Relaxed structures: C2/c Ta2O5(100) on R-3 MgPdF6(01-12)

1 cell of Ta2O5(100) on 1 of MgPdF6(01-12), with [010] along [2-1-10]; the film is strained by +0.4% and −3.7% in the plane and +0.8% along its normal. The learned potential PET-MAD placed the film on the substrate, for up to three pairs of terminations. DFT then relaxed up to 6 Å on each side of the interface, with the rest of the substrate held and the rest of the film rigid, and the same atoms of each slab alone.

The strained slab of C2/c Ta2O5(100) alone (30 O and 12 Ta atoms), relaxed in r2SCAN+rVV10:
42
Lattice="4.859 0 0 0 5.3086 0 0 0 32" pbc="T T F"
O 0.157 1.35 7.132
O 4.534 4.004 7.132
O 2.579 0.908 7.944
O 2.112 3.562 7.944
Ta 3.695 2.474 7.952
Ta 0.997 5.128 7.952
O 4.271 2.615 9.749
O 0.422 5.269 9.75
O 2.016 1.887 11.108
O 2.68 4.54 11.108
Ta 1.103 0.326 11.486
Ta 3.594 2.98 11.486
O 4.398 1.242 12.321
O 0.299 3.897 12.321
O 1.975 0.272 13.43
O 2.722 2.925 13.43
Ta 3.521 1.175 14.269
Ta 1.176 3.83 14.269
O 0.21 2.317 14.656
O 4.487 4.971 14.658
O 2.801 1.533 16.004
O 1.897 4.185 16.004
O 0.209 0.751 17.352
O 4.491 3.403 17.352
Ta 3.52 1.893 17.736
Ta 1.177 4.546 17.736
O 2.721 0.144 18.579
O 1.975 2.796 18.579
O 4.404 1.799 19.681
O 0.292 4.452 19.681
Ta 3.593 0.061 20.518
Ta 1.107 2.714 20.517
O 2.013 1.157 20.906
O 2.683 3.813 20.902
O 0.433 3.101 22.25
O 4.262 0.446 22.253
Ta 3.689 0.576 24.054
O 2.58 2.159 24.092
Ta 1 3.232 24.052
O 2.106 4.815 24.096
O 0.144 1.719 24.875
O 4.543 4.372 24.875
